Relaxed surfaces of Cs2In2Sb2As (P21/c)

Miller indices refer to the conventional cell with roughly a = 15.6 Å, b = 7.4 Å, c = 17.8 Å, beta = 91.0°. A slab's termination, or an adsorbate's site, needn't be the most stable one. Unless it was free, the lattice is the bulk crystal's, which may come from another functional.

A (001) slab (8 As, 16 Cs, 16 In and 16 Sb atoms), relaxed in PBEsol:
56
Lattice="7.3702 0 0 0 15.4881 0 0 0 34.544" pbc="T T F"
Cs 0.43 13.229 8.546
Cs 3.959 10.158 8.618
Cs 3.322 0.831 10.132
Cs 7.08 6.818 10.244
As 6.845 10.554 10.366
As 3.107 12.808 10.6
Sb 4.84 4 11.31
Sb 6.942 15.261 11.329
Sb 1.993 4.011 11.384
Sb 3.272 8.206 11.476
In 5.573 12.742 11.584
In 1.796 10.653 11.679
In 5.679 9.361 12.49
In 1.83 14.055 12.64
In 5.507 1.71 12.955
In 2.006 6.252 13.164
In 5.477 4.998 13.948
In 1.88 2.96 14.039
Sb 6.976 7.45 14.17
Sb 5.651 11.666 14.21
Sb 3.276 0.438 14.287
Sb 1.134 11.722 14.252
As 6.781 2.85 15.021
As 3.18 5.117 15.284
Cs 3.365 8.791 15.412
Cs 6.925 14.891 15.411
Cs 0.273 5.429 17.189
Cs 3.31 13.043 17.156
Cs 4.06 2.445 17.388
Cs 7.097 10.059 17.355
Cs 0.445 0.598 19.133
Cs 4.005 6.697 19.132
As 4.191 10.371 19.26
As 0.589 12.638 19.523
Sb 1.719 3.822 20.334
Sb 6.236 3.766 20.292
Sb 4.094 15.05 20.257
Sb 0.395 8.039 20.374
In 5.49 12.528 20.505
In 1.893 10.49 20.596
In 5.364 9.236 21.38
In 1.863 13.778 21.589
In 5.54 1.434 21.904
In 1.692 6.127 22.054
In 5.574 4.835 22.865
In 1.797 2.746 22.96
Sb 4.098 7.283 23.068
Sb 0.429 0.227 23.215
Sb 2.53 11.488 23.234
Sb 5.377 11.477 23.16
As 4.263 2.68 23.944
As 0.526 4.934 24.178
Cs 0.29 8.67 24.3
Cs 4.048 14.657 24.412
Cs 3.411 5.33 25.926
Cs 6.941 2.259 25.998

A (111) slab (16 As, 32 Cs, 32 In and 32 Sb atoms), relaxed in PBEsol with the first 42 atoms held:
112
Lattice="17.1523 0 0 2.8849 19.093 0 0 0 28.836" pbc="T T F"
Sb 12.048 13.702 12.186
As 9.323 17.811 12.222
Sb 5.88 4.137 12.291
Sb 1.023 3.88 12.534
Cs 13.577 10.335 12.487
Cs 3.643 0.836 12.67
In 15.305 4.002 12.766
Sb 16.112 16.455 12.756
Sb 10.258 3.896 12.87
In 4.91 6.755 12.888
As 7.431 7.928 13.105
Cs 19.634 17.609 13.146
Sb 14.403 6.671 13.228
As 16.309 12.25 13.574
In 17.915 14.4 13.748
In 8.197 15.892 13.673
In 7.988 5.39 13.787
Cs 17.828 7.79 13.861
Cs 12.544 17.271 13.924
As 5.685 16.774 14.252
Cs 10.846 7.533 14.426
Cs 9.191 11.56 14.41
As 14.352 2.319 14.584
Cs 7.493 1.822 14.912
Cs 2.21 11.303 14.975
In 12.049 13.702 15.049
In 2.122 4.693 15.088
In 11.84 3.201 15.163
As 3.728 6.843 15.262
Sb 5.634 12.422 15.608
Cs 0.404 1.484 15.69
As 12.606 11.165 15.731
In 15.127 12.338 15.948
Sb 9.779 15.197 15.966
Sb 3.925 2.638 16.08
In 4.732 15.091 16.07
Cs 16.394 18.257 16.166
Cs 6.46 8.758 16.349
Sb 19.014 15.213 16.302
Sb 14.157 14.956 16.545
As 10.714 1.282 16.614
Sb 7.989 5.391 16.65
As 17.641 4.937 8.241
Cs 12.496 14.007 8.155
Cs 10.635 4.974 8.377
Cs 5.269 14.031 8.49
As 7.135 9.262 8.878
Cs 3.58 3.965 9.233
In 15.363 5.309 9.308
Sb 8.873 14.757 9.3
Sb 12.677 17.637 9.348
In 5.489 7.439 9.395
As 15.77 13.731 9.439
Cs 16.714 1.66 9.549
In 14.99 16.291 9.696
Cs 9.758 11.122 9.788
Sb 7.067 5.084 9.865
Sb 4.894 17.557 9.943
Cs 17.7 10.818 10.332
In 7.58 17.037 10.327
Cs 7.94 1.496 10.449
As 13.747 3.646 10.414
In 18.019 14.806 10.371
Sb 17.417 17.542 10.371
Sb 11.232 7.882 10.458
In 0.943 6.062 10.6
In 8.427 7.623 10.628
Sb 15.627 7.646 10.864
Sb 3.146 7.871 10.91
In 10.928 16.043 10.901
In 12.28 5.566 11.657
Sb 7.544 13.862 11.671
Cs 12.259 0.96 11.859
Cs 5.506 10.633 11.879
Sb 2.911 13.642 11.865
In 14.866 13.86 11.996
In 5.117 15.526 11.958
In 5.171 5.233 16.84
In 14.92 3.567 16.878
Sb 17.126 5.451 16.97
Cs 14.532 8.46 16.957
Cs 7.778 18.132 16.977
Sb 12.494 5.231 17.165
In 7.758 13.527 17.179
In 9.109 3.05 17.935
Sb 16.891 11.222 17.926
Sb 4.411 11.447 17.972
In 11.61 11.47 18.208
In 19.094 13.031 18.236
Sb 8.805 11.211 18.378
As 6.291 15.447 18.422
Cs 12.097 17.597 18.387
Sb 2.62 1.551 18.465
In 12.457 2.056 18.509
In 2.018 4.287 18.465
Cs 2.337 8.275 18.503
Sb 15.143 1.536 18.893
Cs 10.279 7.971 19.048
Sb 12.971 14.008 18.971
In 5.047 2.802 19.14
Cs 3.323 17.433 19.287
As 4.267 5.362 19.397
In 14.548 11.654 19.441
Sb 7.36 1.456 19.488
Sb 11.164 4.336 19.536
In 4.674 13.784 19.528
Cs 16.457 15.128 19.603
As 12.902 9.831 19.958
Cs 14.768 5.062 20.346
Cs 9.402 14.119 20.459
As 2.396 14.156 20.595
Cs 7.541 5.086 20.681

A (100) slab (8 As, 16 Cs, 16 In and 16 Sb atoms), relaxed in PBEsol:
56
Lattice="7.3702 0 0 0 17.8478 0 0 0 31.1551" pbc="T T F"
Sb 3.071 5.667 8.088
Sb 0.614 14.591 8.088
Cs 3.245 1.985 8.689
Cs 0.44 10.909 8.689
In 5.337 5.239 9.558
In 5.718 14.163 9.558
Cs 3.956 8.776 10.086
Cs 7.099 17.7 10.086
In 1.828 5.624 10.634
As 6.927 7.029 10.614
In 1.857 14.548 10.634
As 4.129 15.953 10.614
Sb 5.689 3.113 11.5
Sb 5.366 12.037 11.5
Sb 1.153 3.023 11.687
Sb 2.532 11.947 11.687
In 5.59 5.763 12.726
In 5.466 14.687 12.726
As 3.102 6.69 12.832
As 0.583 15.613 12.832
Cs 3.264 0.208 13.185
Cs 0.421 9.132 13.185
In 1.872 4.62 14.011
In 1.813 13.543 14.011
Cs 6.886 1.843 14.808
Cs 4.169 10.767 14.808
Sb 6.973 5.928 15.21
Sb 4.083 14.852 15.21
Sb 3.288 2.996 15.946
Sb 0.397 11.92 15.946
Cs 3.201 7.081 16.347
Cs 0.484 16.005 16.347
In 5.557 4.304 17.144
In 5.498 13.228 17.144
Cs 6.949 8.716 17.97
Cs 4.106 17.64 17.97
As 6.787 2.234 18.323
As 4.268 11.158 18.323
In 1.904 3.161 18.429
In 1.781 12.084 18.429
Sb 4.838 5.901 19.468
Sb 6.217 14.825 19.468
Sb 2.004 5.811 19.655
Sb 1.681 14.734 19.655
As 3.241 1.895 20.541
In 5.513 3.3 20.522
As 0.444 10.819 20.541
In 5.542 12.224 20.522
Cs 0.271 0.148 21.069
Cs 3.414 9.071 21.069
In 1.652 3.685 21.597
In 2.033 12.609 21.597
Cs 6.93 6.939 22.466
Cs 4.125 15.863 22.466
Sb 6.756 3.257 23.068
Sb 4.299 12.181 23.068

A (11-1) slab (16 As, 32 Cs, 32 In and 32 Sb atoms), relaxed in PBEsol:
112
Lattice="17.1523 0 0 -3.449 18.9992 0 0 0 30.3154" pbc="T T F"
As 4.134 5.651 8.114
Cs 6.618 3.203 8.199
Sb 6.347 14.742 9.14
Cs 2.419 8.483 9.239
Cs 9.006 18.13 9.26
Sb -1.459 15.198 9.584
In 2.478 4.579 9.7
Cs 10.445 8.598 9.73
Sb 11.117 15.125 9.883
Sb 8.074 5.867 10.157
In 8.635 13.746 10.181
Cs 0.37 18.515 10.187
In 1.205 14.805 10.252
Sb 0.105 5.888 10.544
Cs -1.304 11.685 10.475
As 14.516 1.827 10.631
Sb 12.561 5.698 10.634
In 5.305 5.794 10.554
Cs 6.049 10.929 10.628
Sb 2.388 12.321 10.948
In 12.239 2.924 11.12
As 3.007 16.514 11.185
In 4.542 14.312 11.259
In 15.001 4.339 11.483
Sb 4.12 3.271 11.642
As 9.444 11.636 11.717
In 11.672 13.123 11.752
Cs 13.263 17.358 11.884
Cs 0.561 2.15 12.068
As 4.25 7.584 12.218
In -1.306 14.85 12.409
Sb 9.827 15.924 12.362
In 9.102 4.691 12.478
Cs 14.833 7.827 12.705
Cs 6.067 17.348 12.702
In 1.811 6.424 12.808
As 10.532 2.437 12.974
Sb 11.315 6.606 13.034
Sb 0.997 13.212 13.297
Cs 7.772 8.036 13.388
As -0.641 17.234 13.403
In 8.498 13.503 13.5
In 1.818 16.022 13.545
Sb 13.754 13.264 13.623
Sb 5.679 13.357 13.731
Cs 13.439 0.484 13.967
Sb 2.858 4.072 14.078
Cs 3.202 10.251 14.059
Cs 5.054 0.873 14.326
Sb 14.983 3.937 14.374
In 4.883 6.084 14.369
In 12.081 4.266 14.45
Cs 11.459 10.266 14.511
Sb 7.151 4.374 14.578
As 0.561 7.958 14.603
In 11.632 15.089 14.567
In -1.095 6.194 15.749
As 9.975 13.325 15.712
Sb 3.386 16.91 15.737
Cs -0.922 11.018 15.805
In 5.653 15.2 15.946
In -1.545 17.018 15.865
Sb 12.706 17.346 15.942
Cs 8.931 1.411 15.989
Sb 7.679 17.212 16.237
Cs 0.547 1.8 16.348
Cs 7.334 11.033 16.256
Sb 4.857 7.926 16.584
Sb 13.935 8.019 16.692
In 8.719 5.262 16.771
In 2.039 7.78 16.816
As 11.178 4.049 16.912
Cs 2.764 13.247 16.927
Sb 9.539 8.071 17.019
Sb -0.779 14.677 17.282
As 0.004 18.847 17.342
In 8.726 14.859 17.507
Cs 4.47 3.935 17.613
Cs 12.856 13.457 17.61
In 1.434 16.593 17.837
In 11.842 6.434 17.906
Sb 0.71 5.359 17.954
As 6.286 13.7 18.098
Cs 13.424 0.135 18.247
Cs 14.426 3.925 18.431
In -1.135 8.161 18.564
As 1.092 9.647 18.599
Sb 6.416 18.013 18.673
In 12.688 16.944 18.832
As 7.53 4.769 19.131
In 5.994 6.971 19.056
In -1.702 18.36 19.195
Sb 8.149 8.962 19.367
As 16.622 0.457 19.684
Cs 4.487 10.355 19.688
Sb -2.025 15.585 19.681
Cs 11.84 9.598 19.84
Sb 10.432 15.395 19.771
In 5.231 15.489 19.761
Cs 10.167 2.769 20.128
In 9.332 6.478 20.064
In 1.902 7.538 20.135
Sb 2.463 15.416 20.158
Sb -0.58 6.159 20.433
Cs 0.091 12.686 20.585
In 8.058 16.704 20.616
Sb 11.996 6.085 20.732
Cs 1.531 3.154 21.056
Cs 8.117 12.8 21.077
Sb 4.189 6.542 21.176
Cs 3.918 18.081 22.116
As 6.402 15.632 22.201

A (100) slab (8 As, 16 Cs, 16 In and 16 Sb atoms), relaxed in PBEsol:
56
Lattice="7.3702 0 0 0 17.8478 0 0 0 31.1181" pbc="T T F"
Sb 2.954 2.528 8.102
Cs 2.833 6.234 8.144
Sb 0.731 11.452 8.102
Cs 0.852 15.157 8.144
In 5.1 3.371 9.567
In 5.955 12.295 9.567
Cs 6.987 8.549 10.271
Cs 4.068 17.473 10.271
As 6.815 1.781 10.718
In 1.842 2.892 10.693
As 4.241 10.705 10.718
In 1.843 11.815 10.693
Sb 4.828 5.568 11.468
Sb 6.227 14.492 11.468
Sb 1.971 5.604 11.652
Sb 1.714 14.528 11.652
In 5.49 3.014 12.77
In 5.566 11.938 12.77
As 3.142 1.777 12.945
As 0.543 10.701 12.945
Cs 3.377 8.677 13.322
Cs 0.308 17.601 13.322
In 2.027 3.95 14.016
In 1.658 12.874 14.016
Cs 7.018 6.855 14.469
Cs 4.037 15.779 14.469
Sb 6.979 2.974 15.198
Sb 4.076 11.898 15.198
Sb 3.294 5.679 15.92
Sb 0.391 14.603 15.92
Cs 3.333 1.798 16.65
Cs 0.352 10.722 16.65
In 5.712 4.703 17.102
In 5.344 13.627 17.102
Cs 3.993 8.899 17.796
Cs 7.062 17.823 17.796
As 6.827 6.875 18.173
As 4.228 15.799 18.173
In 1.805 5.639 18.348
In 1.88 14.563 18.348
Sb 5.656 3.049 19.466
Sb 5.399 11.973 19.466
Sb 1.143 3.085 19.65
Sb 2.542 12.009 19.65
In 5.527 5.761 20.425
As 3.13 6.872 20.4
In 5.529 14.685 20.425
As 0.556 15.796 20.4
Cs 3.302 0.104 20.847
Cs 0.383 9.028 20.847
In 1.415 5.282 21.551
In 2.27 14.206 21.551
Cs 6.518 2.419 22.974
Sb 6.639 6.125 23.016
Cs 4.537 11.343 22.974
Sb 4.416 15.049 23.016

A (111) slab (16 As, 32 Cs, 32 In and 32 Sb atoms), relaxed in PBEsol with the first 43 atoms held:
112
Lattice="17.1523 0 0 2.8849 19.093 0 0 0 28.6622" pbc="T T F"
Cs 12.37 0.964 12.026
Cs 5.409 10.624 12.035
Sb 12.048 13.702 12.186
As 9.323 17.811 12.222
Sb 5.88 4.137 12.291
Sb 1.023 3.88 12.534
Cs 13.577 10.335 12.487
Cs 3.643 0.836 12.67
In 15.305 4.002 12.766
Sb 16.112 16.455 12.756
Sb 10.258 3.896 12.87
In 4.91 6.755 12.888
As 7.431 7.928 13.105
Cs 19.634 17.609 13.146
Sb 14.403 6.671 13.228
As 16.309 12.25 13.574
In 17.915 14.4 13.748
In 8.197 15.892 13.673
In 7.988 5.39 13.787
Cs 17.828 7.79 13.861
Cs 12.544 17.271 13.924
As 5.685 16.774 14.252
Cs 10.846 7.533 14.426
Cs 9.191 11.56 14.41
As 14.352 2.319 14.584
Cs 7.493 1.822 14.912
Cs 2.21 11.303 14.975
In 12.049 13.702 15.049
In 2.122 4.693 15.088
In 11.84 3.201 15.163
As 3.728 6.843 15.262
Sb 5.634 12.422 15.608
Cs 0.404 1.484 15.69
As 12.606 11.165 15.731
In 15.127 12.338 15.948
Sb 9.779 15.197 15.966
Sb 3.925 2.638 16.08
In 4.732 15.091 16.07
Cs 16.394 18.257 16.166
Cs 6.46 8.758 16.349
Sb 19.014 15.213 16.302
Sb 14.157 14.956 16.545
As 10.714 1.282 16.614
Cs 13.761 8.174 7.725
As 17.645 5.005 8.17
Cs 12.456 14.045 8.191
Cs 5.26 13.966 8.54
Cs 10.508 4.445 8.729
As 7.071 9.312 8.919
Cs 3.563 3.896 9.255
Sb 8.861 14.745 9.308
Sb 12.664 17.639 9.334
In 15.42 5.184 9.35
In 5.439 7.453 9.361
As 15.757 13.724 9.424
Cs 16.771 1.619 9.583
In 14.976 16.293 9.704
Sb 7.001 5.079 9.84
Sb 4.896 17.55 9.919
Cs 9.657 11.142 10.01
Sb 11.185 7.767 10.27
In 7.581 17.038 10.327
As 13.741 3.604 10.421
In 18.012 14.805 10.353
Sb 17.406 17.538 10.362
Cs 7.917 1.468 10.531
Cs 17.739 10.875 10.46
In 0.981 6.041 10.592
In 8.36 7.608 10.601
Sb 15.648 7.605 10.862
Sb 3.13 7.886 10.903
In 10.919 16.045 10.903
In 12.293 5.558 11.665
Sb 7.519 13.861 11.681
Sb 2.909 13.659 11.854
In 14.867 13.855 11.993
In 5.113 15.543 11.961
Sb 8.056 5.36 16.644
In 5.225 5.216 16.808
In 14.932 3.593 16.876
Sb 17.138 5.471 16.948
Cs 14.492 8.434 16.989
Cs 7.763 18.154 16.97
Sb 12.489 5.233 17.143
In 7.758 13.528 17.179
Sb 16.87 11.207 17.924
In 9.098 3.046 17.999
Sb 4.402 11.452 17.967
In 11.575 11.414 18.199
In 19.072 13.025 18.235
In 2.087 4.354 18.442
Sb 8.783 11.19 18.351
As 6.29 15.45 18.409
Sb 2.689 1.629 18.498
In 12.472 2.069 18.491
Cs 12.193 17.611 18.454
Cs 2.34 8.295 18.552
Sb 15.165 1.522 18.842
Sb 12.943 13.974 18.948
Sb 7.264 1.314 19.188
In 5.138 2.949 19.261
As 4.323 5.466 19.343
Cs 3.362 17.5 19.316
In 14.5 11.612 19.431
Sb 11.178 4.336 19.518
Cs 9.973 7.905 19.496
In 4.659 13.799 19.508
Cs 16.42 15.1 19.647
As 12.847 9.785 19.941
Cs 14.763 4.999 20.37
Cs 9.396 14.08 20.483
As 2.383 14.19 20.567

A (310) slab (24 As, 48 Cs, 48 In and 48 Sb atoms), relaxed in PBEsol with the first 80 atoms held:
168
Lattice="17.8478 0 0 0.2711 26.9942 0 0 0 30.7491" pbc="T T F"
In 3.344 4.371 12.418
Sb 14.898 10.351 12.737
Sb 12.184 16.65 12.844
Sb 14.859 3.142 12.861
As 16.05 14.589 12.903
Cs 9.311 19.237 12.947
Cs 7.367 24.713 12.946
In 4.977 12.724 12.973
As 15.843 18.874 13.078
Cs 9.07 6.354 13.202
In 13.901 12.999 13.166
Sb 3.235 24.526 13.189
Cs 9.049 14.603 13.319
Sb 15.155 23.426 13.332
As 2.276 2.083 13.443
In 4.218 7.958 13.355
In 13.142 8.233 13.548
Cs 8.808 1.721 13.574
As 2.069 6.368 13.618
Cs 11.023 23.239 13.575
Sb 5.935 4.307 13.677
Sb 3.26 17.816 13.661
Sb 3.221 10.606 13.784
In 14.775 16.587 14.103
In 5.851 16.654 14.151
Cs 7.163 10.135 14.27
In 5.991 20.776 14.544
Cs 16.02 0.044 14.574
In 14.915 20.845 14.593
Cs 2.032 14.329 14.706
Sb 12.159 26.873 14.833
As 11.2 4.121 14.871
Cs 0.146 8.925 15.003
As 10.993 8.529 15.131
In 4.326 2.389 15.157
In 13.25 2.406 15.169
Cs 17.731 4.123 15.256
Sb 5.881 6.651 15.3
Sb 5.974 14.033 15.316
Sb 3.314 20.142 15.309
Sb 14.805 6.852 15.44
Sb 12.144 12.962 15.433
Sb 12.238 20.343 15.45
Cs 0.387 22.872 15.493
As 7.126 18.465 15.618
In 4.869 24.588 15.58
In 13.793 24.605 15.592
Cs 17.973 18.069 15.747
Sb 5.96 0.121 15.916
As 6.919 22.873 15.878
Cs 16.086 12.666 16.043
In 3.204 6.149 16.156
In 12.128 6.219 16.205
Cs 2.099 26.951 16.175
Cs 10.956 16.86 16.479
In 12.268 10.34 16.599
In 3.344 10.408 16.646
Sb 14.898 16.388 16.965
Sb 14.859 9.179 17.089
As 16.05 20.626 17.131
Sb 12.184 22.687 17.072
Cs 7.096 3.755 17.174
In 4.977 18.761 17.202
Cs 9.311 25.274 17.175
As 15.843 24.911 17.306
Sb 2.964 3.568 17.417
Cs 9.07 12.391 17.43
In 13.901 19.036 17.394
Cs 9.049 20.64 17.547
Sb 14.884 2.469 17.56
In 4.218 13.995 17.583
As 2.276 8.12 17.671
Cs 10.752 2.281 17.803
Cs 8.808 7.757 17.802
As 2.069 12.405 17.846
In 13.142 14.27 17.776
Sb 5.935 10.344 17.905
Sb 3.26 23.853 17.889
Sb 3.221 16.643 18.012
In 14.775 22.624 18.331
Cs 15.167 20.749 8.149
In 5.063 6.916 8.36
Cs 9.461 0.197 8.841
In 3.394 25.158 8.821
Sb 15.053 17.322 8.935
Cs 11.26 17.127 9.064
Cs 9.162 22.532 9.232
As 2.564 22.774 9.178
Sb 2.995 11.67 9.443
Sb 6.164 25.208 9.372
In 3.826 2.044 9.501
As 1.887 0.308 9.562
Sb 3.323 4.751 9.566
Cs 7.138 4.306 10.104
In 5.341 10.63 10.409
Sb 12.187 20.679 10.413
Cs 1.993 8.251 10.518
As 11.642 24.885 10.458
Cs 17.873 2.991 10.562
Sb 13.976 1.533 10.731
Cs 17.342 12.174 10.714
In 5.889 14.654 10.73
Sb 5.946 0.654 10.814
In 14.588 15.403 10.801
Cs 17.81 24.881 10.751
As 11.365 2.268 10.886
Sb 5.884 7.945 11.008
Sb 3.186 14.016 10.953
In 4.499 23.218 10.952
Cs 0.321 16.844 11.067
In 13.365 23.085 11.118
Sb 12.234 6.878 11.184
As 7.12 12.351 11.303
Sb 12.093 14.239 11.291
In 13.928 18.634 11.282
Cs 11.186 10.489 11.389
Cs 15.799 6.73 11.588
As 7.017 16.83 11.577
In 5.163 18.675 11.719
Sb 6.373 21.2 11.684
In 3.272 0.093 12.02
Cs 1.657 20.915 11.992
In 12.358 26.856 12.02
In 12.257 4.379 12.378
In 5.861 22.615 18.372
In 5.761 0.138 18.729
In 14.847 26.901 18.73
Cs 16.462 6.079 18.757
In 12.955 8.319 19.03
Sb 11.746 5.795 19.065
As 11.102 10.164 19.172
Cs 2.32 20.264 19.161
As 10.999 14.643 19.446
Cs 6.933 16.505 19.361
In 4.191 8.361 19.467
Sb 6.026 12.756 19.458
In 4.754 3.91 19.631
Sb 5.885 20.116 19.565
Cs 17.797 10.15 19.682
Sb 12.235 19.049 19.741
In 13.62 3.777 19.797
Sb 14.933 12.978 19.796
In 3.531 11.592 19.948
As 6.754 24.726 19.864
Sb 12.173 26.34 19.935
Cs 0.309 2.113 19.998
In 12.23 12.34 20.019
Cs 0.777 14.82 20.035
Sb 4.143 25.461 20.018
Cs 16.126 18.743 20.231
Cs 0.246 24.004 20.187
As 6.477 2.109 20.291
Sb 5.932 6.315 20.336
In 12.778 16.364 20.34
Cs 10.981 22.688 20.645
Sb 14.796 22.243 21.183
In 14.293 24.951 21.248
As 16.231 26.686 21.187
Sb 15.124 15.324 21.306
Sb 11.954 1.787 21.377
Cs 8.956 4.463 21.517
As 15.555 4.22 21.571
Cs 6.859 9.867 21.685
Sb 3.066 9.672 21.814
In 14.725 1.837 21.929
Cs 8.658 26.798 21.908
In 13.056 20.078 22.389
Cs 2.952 6.245 22.6

A (102) slab (16 As, 32 Cs, 32 In and 32 Sb atoms), relaxed in PBEsol:
112
Lattice="7.3702 0 0 0 36.0198 0 0 0 30.316" pbc="T T F"
Cs 0.452 12.53 6.774
Cs 3.233 30.54 6.774
Sb 4.852 15.147 8.149
Sb 6.203 33.157 8.149
Sb 2.031 15.43 8.255
Sb 1.654 33.44 8.255
Cs 4.121 0.363 8.568
Cs 6.935 18.373 8.568
Cs 7.138 4.305 8.811
Cs 3.917 22.315 8.811
In 4.899 12.451 9.111
In 6.156 30.461 9.111
Sb 2.742 10.783 9.187
Sb 0.943 28.793 9.187
Cs 3.306 7.111 10.131
Cs 0.379 25.121 10.131
In 1.785 13.307 10.217
In 1.9 31.317 10.217
Sb 0.435 1.152 10.343
Sb 3.25 19.162 10.343
As 4.224 3.708 10.497
As 6.831 21.718 10.497
In 2.023 16.636 10.868
In 1.662 34.646 10.868
As 6.733 12.574 11.025
In 5.456 15.024 11.006
As 4.322 30.584 11.025
In 5.599 33.034 11.006
In 1.919 3.188 11.726
In 1.766 21.198 11.726
In 5.386 1.647 11.787
In 5.669 19.657 11.787
As 0.618 5.584 11.861
As 3.067 23.594 11.861
As 3.129 14.617 12.251
Sb 6.944 17.118 12.273
As 0.556 32.627 12.251
Sb 4.111 35.128 12.273
In 5.505 5.018 12.61
In 5.55 23.028 12.61
Cs 0.301 8.982 12.822
Cs 3.984 11.153 12.786
Cs 3.384 26.992 12.822
Cs 7.071 29.163 12.786
Sb 4.119 7.305 13.684
Sb 6.937 25.315 13.684
Cs 0.263 13.903 14.103
Cs 3.371 17.751 14.077
Cs 3.422 31.913 14.103
Cs 0.315 35.761 14.077
In 1.87 5.654 14.259
In 1.816 23.664 14.259
Sb 5.402 2.828 14.419
Sb 5.653 20.838 14.419
Sb 2.567 2.832 14.491
Sb 1.118 20.842 14.491
Sb 6.252 10.836 15.825
Sb 4.803 28.846 15.825
Sb 1.717 10.841 15.897
Sb 1.968 28.85 15.897
In 5.555 8.014 16.057
In 5.501 26.024 16.057
Cs 4 13.927 16.239
Cs 7.107 17.775 16.214
Cs 7.056 31.937 16.239
Cs 3.948 35.785 16.214
Sb 0.434 6.363 16.632
Sb 3.252 24.373 16.632
Cs 0.299 2.516 17.53
Cs 3.986 4.687 17.495
Cs 3.386 20.526 17.53
Cs 7.069 22.696 17.495
In 1.82 8.651 17.706
In 1.865 26.661 17.706
Sb 0.426 14.56 18.043
Sb 3.259 32.57 18.043
As 4.241 17.061 18.065
As 6.814 35.071 18.065
As 4.304 8.084 18.455
In 1.701 12.022 18.529
As 6.752 26.094 18.455
In 1.984 30.031 18.529
In 5.604 10.48 18.59
In 5.451 28.49 18.59
As 3.048 1.094 19.291
In 1.914 16.654 19.31
As 0.637 19.104 19.291
In 1.771 34.664 19.31
In 5.347 15.043 19.448
In 5.709 33.052 19.448
As 0.539 9.96 19.819
As 3.146 27.97 19.819
Sb 4.12 12.516 19.973
Sb 6.936 30.526 19.973
In 5.47 0.361 20.099
In 5.585 18.371 20.099
Cs 6.992 6.557 20.185
Cs 4.064 24.567 20.185
Sb 6.427 2.885 21.129
Sb 4.628 20.895 21.129
In 1.214 1.218 21.205
In 2.471 19.227 21.205
Cs 3.453 9.363 21.505
Cs 0.232 27.373 21.505
Cs 0.436 13.305 21.748
Cs 3.249 31.315 21.748
Sb 5.339 16.249 22.061
Sb 5.716 34.258 22.061
Sb 2.518 16.531 22.167
Sb 1.167 34.541 22.167
Cs 4.137 1.138 23.542
Cs 6.918 19.148 23.542
